Relaxed surfaces of Li3CdAlAuAs3 (C2221)

Miller indices refer to the conventional cell with roughly a = 18.1 Å, b = 6.1 Å, c = 6.1 Å. A slab's termination, or an adsorbate's site, needn't be the most stable one. Unless it was free, the lattice is the bulk crystal's, which may come from another functional.

A (111) slab (6 Al, 18 As, 6 Au, 6 Cd and 18 Li atoms), relaxed in r2SCAN with the first 18 atoms held:
54
Lattice="8.6299 0 0 -2.1741 9.3152 0 0 0 26.2904" pbc="T T F"
Cd 2.174 3.887 11.388
Cd 6.489 3.929 11.397
As 0.056 5.515 11.621
As 4.292 5.445 11.912
Li 6.489 6.794 12.08
Li 2.174 7.029 12.135
Al 0.033 0.414 12.778
Au 4.348 0.495 12.798
As 6.655 1.846 13.077
As 2.041 1.827 13.157
Li 4.348 3.192 13.44
Li 0.033 3.625 13.543
Au 0.033 6.322 14.185
Al 4.348 6.403 14.204
As 6.407 7.839 14.445
As 2.29 7.794 14.636
Li 0.033 9.103 14.847
Li 6.522 0.023 14.903
As 4.329 6.692 7.173
Cd 2.243 5.211 7.555
Cd 6.367 5.172 7.554
As -0.039 6.592 7.604
Li 2.234 7.998 7.722
Li 6.31 8.202 7.876
As 6.353 2.805 8.808
As 2.206 2.851 8.76
Al 4.253 1.628 9.037
Au -0.04 1.646 9.222
Li -0.005 4.39 9.218
Li 4.293 4.492 9.401
Au 4.497 6.99 9.754
Al -0.006 7.367 9.929
As 2.048 8.833 10.165
As 6.562 8.722 10.45
Li 6.466 0.62 10.76
Li 2.158 0.936 10.798
Cd 2.205 2.848 15.654
Cd 6.492 2.821 15.664
As 4.36 4.452 15.73
As 0.023 4.376 16.08
Li 2.226 5.79 16.248
Li 6.453 5.832 16.235
Al 2.244 8.812 16.996
Au -1.548 8.281 17.124
As 2.404 0.865 17.374
As 6.331 0.929 17.481
Li 0.033 1.827 17.529
Li 4.399 2.6 17.9
Al 0.002 6.023 17.88
Au 4.375 5.8 17.982
As 2.121 6.946 18.65
Li 4.647 8.257 18.916
As 6.589 6.564 19.02
Li -0.013 8.473 19.319

A (011) slab (10 Al, 30 As, 10 Au, 10 Cd and 30 Li atoms), relaxed in r2SCAN:
90
Lattice="8.6299 0 0 0 18.1239 0 0 0 23.3093" pbc="T T F"
As 6.468 2.744 6.773
As 2.277 9.111 6.757
Li 0.097 13.299 7.107
Li 4.349 13.718 7.097
As 2.1 15.144 7.115
As 6.649 15.229 7.135
Li 4.499 1.082 7.242
Li 8.572 1.356 7.18
Li 4.211 7.32 7.161
As 2.168 2.802 7.448
As 6.256 8.937 7.418
Li 0.033 8.018 7.46
Cd 4.477 4.025 7.804
Cd 8.458 4.105 7.763
Au 0.75 10.652 7.908
Al 0.094 16.22 7.868
Au 4.369 16.237 7.889
Al 4.165 9.975 8
Au 6.455 2.128 9.282
Au 2.441 8.293 9.261
Li 6.612 10.621 9.342
As 4.366 12.045 9.301
As 0.114 0.003 9.389
Li 2.129 4.742 9.436
As 8.544 6.216 9.392
Al 6.424 7.557 9.406
Cd 2.229 13.743 9.398
Cd 6.476 13.772 9.367
Al 2.17 1.46 9.475
As 4.363 6.147 9.497
Li 2.23 16.631 9.532
Li 6.475 16.931 9.516
As 4.25 0.072 9.642
Li 6.487 4.663 9.726
As 0.015 12.131 9.75
Li 2.265 10.87 9.998
As 2.098 2.915 11.547
As 6.565 9.033 11.544
As 6.303 15.22 11.612
Li 0 1.315 11.655
Li 4.315 1.611 11.655
Cd 4.315 4.517 11.655
Cd 0 4.608 11.655
Li 0 7.483 11.655
Li 4.315 7.676 11.655
Al 0 10.505 11.655
Au 4.315 10.543 11.655
Li 4.315 13.352 11.655
Li 0 13.941 11.655
As 2.327 15.22 11.698
Au 0 16.604 11.655
Al 4.315 16.706 11.655
As 6.532 2.915 11.762
As 2.065 9.033 11.765
Li 6.365 10.87 13.311
Li 2.143 4.663 13.583
As 8.614 12.131 13.559
As 4.38 0.072 13.667
Al 6.46 1.46 13.835
As 4.267 6.147 13.812
Li 6.4 16.631 13.777
Li 2.155 16.931 13.794
As 8.516 0.003 13.92
Li 6.501 4.742 13.873
As 0.086 6.216 13.917
Al 2.206 7.557 13.903
Cd 6.4 13.743 13.912
Cd 2.154 13.772 13.942
Au 2.174 2.128 14.027
Au 6.188 8.293 14.048
Li 2.018 10.621 13.967
As 4.264 12.045 14.008
Al 4.464 9.975 15.31
Au 7.88 10.652 15.401
Au 4.261 16.237 15.421
Al 8.536 16.22 15.441
Cd 4.153 4.025 15.505
Cd 0.172 4.105 15.547
Li 8.597 8.018 15.849
As 6.462 2.802 15.861
As 2.374 8.937 15.892
Li 4.131 1.082 16.068
Li 0.058 1.356 16.129
Li 4.419 7.32 16.148
Li 8.533 13.299 16.202
Li 4.281 13.718 16.212
As 6.53 15.144 16.194
As 1.981 15.229 16.174
As 2.162 2.744 16.536
As 6.353 9.111 16.552

A (111) slab (6 Al, 18 As, 6 Au, 6 Cd and 18 Li atoms), relaxed in r2SCAN with the first 18 atoms held:
54
Lattice="8.6299 0 0 -2.1741 9.3152 0 0 0 26.3298" pbc="T T F"
Al 4.315 1.413 11.388
Au 0 1.495 11.407
As 2.307 2.845 11.687
As 6.323 2.826 11.766
Li 0 4.192 12.049
Li 4.315 4.624 12.152
Au 4.315 7.321 12.794
Al 0 7.403 12.814
As 2.059 8.838 13.055
As 6.571 8.793 13.245
Li 6.489 0.787 13.456
Li 2.174 1.022 13.512
Cd 2.174 3.887 14.194
Cd 6.489 3.929 14.204
As 0.056 5.515 14.428
As 4.292 5.445 14.719
Li 6.489 6.794 14.886
Li 2.174 7.029 14.942
As 2.007 3.911 7.339
As 6.581 3.985 7.325
Al -0.052 2.707 7.626
Li 4.303 5.383 7.592
Au 4.314 2.812 7.785
Li -0.035 5.741 7.832
As -0.084 0.461 8.639
As 4.344 0.495 9
Al 4.274 8.613 8.992
Li 2.161 1.938 9.233
Au -0.098 8.536 9.193
Li 6.449 2.102 9.318
Cd 2.123 4.843 9.861
Cd 6.458 4.849 9.885
As 4.318 6.5 10.095
As -0.053 6.37 10.537
Li 2.136 7.734 10.763
Li 6.413 7.935 10.843
Al -0.01 0.413 15.64
Au 4.352 0.413 15.735
As 6.608 1.854 15.893
As 2.062 1.788 15.982
Li 0.03 3.464 16.227
Li 4.356 3.221 16.292
Al 4.324 6.438 17.007
Au 0.427 5.901 17.09
As 6.306 7.931 17.265
Li 0.069 8.772 17.325
As 2.309 7.753 17.443
Li 6.387 0.014 17.706
Cd 6.619 3.348 18.149
Cd 2.156 3.402 18.113
As 4.413 4.642 18.702
Li 6.763 6.122 18.949
As 0.06 4.433 19.214
Li 2.134 6.025 19.297

A (310) slab (6 Al, 18 As, 6 Au, 6 Cd and 18 Li atoms), relaxed in r2SCAN:
54
Lattice="6.0786 0 0 0 12.9055 0 0 0 25.4499" pbc="T T F"
As 4.388 2.978 6.869
As 4.582 11.829 7.14
Li 0.194 1.16 7.212
Li 0.101 9.583 7.174
As 4.838 7.35 7.348
Li 0.045 4.974 7.419
Cd 3.41 9.533 7.717
Al 3.539 0.96 7.919
Au 3.455 5.194 7.862
Au 5.029 2.856 9.316
Li 2.388 3.211 9.302
As 1.621 0.856 9.374
Li 3.098 7.41 9.44
Cd 6.03 11.658 9.391
Al 6.061 7.414 9.474
As 1.434 9.445 9.497
As 1.477 5.445 9.623
Li 3.008 11.566 9.709
Li 6.064 1.198 11.416
Al 3.019 5.404 11.587
As 4.593 7.378 11.569
Au 3.093 9.613 11.647
Cd 3.046 0.971 11.676
As 4.365 3.305 11.703
Li 0.002 5.301 11.723
Li 0.052 9.473 11.769
As 4.732 11.743 11.76
As 1.326 0.877 13.747
As 1.693 5.345 13.69
Li 3.092 7.615 13.681
Li 3.042 11.787 13.727
Cd 0.007 3.211 13.774
Au 0.054 7.475 13.803
As 1.554 9.71 13.881
Al 6.058 11.684 13.863
Li 3.025 2.984 14.034
Li 6.048 5.522 15.741
As 4.516 11.643 15.827
As 4.473 7.643 15.953
Li 0.058 9.678 16.01
Al 3.021 9.673 15.976
Li 5.427 0.971 16.147
Au 1.99 1.326 16.133
As 4.66 3.326 16.076
Cd 2.991 5.43 16.059
Al 0.5 3.222 17.531
Au 0.415 11.894 17.588
Cd 0.371 7.555 17.733
Li 3.084 12.113 18.031
As 1.798 9.738 18.102
Li 3.234 3.022 18.238
As 1.542 5.259 18.31
Li 3.141 7.505 18.276
As 1.349 1.205 18.581

A (110) slab (4 Al, 12 As, 4 Au, 4 Cd and 12 Li atoms), relaxed in r2SCAN:
36
Lattice="6.0786 0 0 0 9.5656 0 0 0 25.1395" pbc="T T F"
Li 3.745 8.534 6.937
As 4.767 1.254 7.18
Li 5.99 3.354 8.005
Au 5.994 6.453 8.133
Cd 3.172 2.933 8.315
As 1.586 8.212 8.301
Al 6.007 0.422 9.084
As 4.141 5.244 9.101
Li 3.032 0.472 9.259
As 1.3 2.276 10.079
Al 2.975 7.19 10.141
Li 0.153 7.38 10.48
Cd 5.983 4.411 10.963
As 4.518 9.014 11.018
Li 2.941 4.054 11.267
Au 2.952 1.387 11.988
As 1.651 6.234 12.04
Li 6.03 1.271 12.113
Li 2.991 8.295 13.026
As 4.69 3.332 13.099
Au 5.991 8.178 13.152
Li 5.981 5.512 13.872
As 1.478 0.551 14.121
Cd 2.944 5.154 14.176
Li 3.192 2.185 14.66
Al 6.014 2.376 14.998
As 4.339 7.289 15.061
Li 6.071 9.094 15.881
As 1.102 4.322 16.038
Al 2.967 9.143 16.056
As 4.626 1.354 16.838
Cd 0.133 6.633 16.825
Au 2.955 3.112 17.007
Li 2.951 6.211 17.134
As 1.728 8.312 17.959
Li 0.706 1.032 18.203

A (311) slab (6 Al, 18 As, 6 Au, 6 Cd and 18 Li atoms), relaxed in r2SCAN with the first 18 atoms held:
54
Lattice="8.6299 0 0 2.1075 11.1359 0 0 0 23.3208" pbc="T T F"
Au 2.141 0.004 10.72
Al 8.597 3.69 10.701
Cd 2.107 7.431 10.723
Cd 6.422 7.466 10.747
Al 6.456 0.072 10.769
Au 4.282 3.758 10.75
As 8.515 1.311 11.533
As 6.589 4.904 11.518
As 1.975 4.856 11.584
As 8.619 8.851 11.552
As 4.397 1.197 11.692
As 4.225 8.677 11.796
Li 2.141 2.33 12.381
Li 4.282 6.014 12.361
Li 6.456 2.527 12.522
Li 6.422 9.863 12.459
Li 8.597 6.376 12.62
Li 2.107 10.06 12.6
Al 2.061 2.673 7.448
Al 4.213 6.272 7.41
Cd 2.104 10.046 7.443
Cd 6.348 9.973 7.403
As 4.169 3.86 7.586
As 2.154 0.31 7.838
Au 6.325 2.544 7.791
Au 8.587 6.251 7.817
As 2.192 7.475 7.848
As 6.294 7.395 7.865
As 8.608 3.73 8.096
As 6.393 0.056 8.2
Li 8.6 1.28 9.025
Li 6.351 4.929 8.974
Li 8.557 8.658 8.974
Li 2.185 5.005 9.085
Li 4.188 1.458 9.178
Li 4.25 8.829 9.221
Al 4.303 1.205 14.271
Cd 6.458 4.913 14.306
Cd 2.131 4.963 14.319
Al 4.254 8.711 14.316
Au 8.625 8.589 14.45
Au 8.635 1.207 14.608
As 2.315 2.405 15.068
As 4.318 6.358 15.099
As 6.312 9.964 15.051
As 6.311 2.342 15.167
As 2.244 9.796 15.18
As 8.588 6.1 15.329
Li 8.676 10.964 15.742
Li 8.619 3.535 15.837
Li 6.56 7.512 15.883
Li 2.084 0.064 16.048
Li 4.31 3.785 16.013
Li 2.025 7.417 15.982
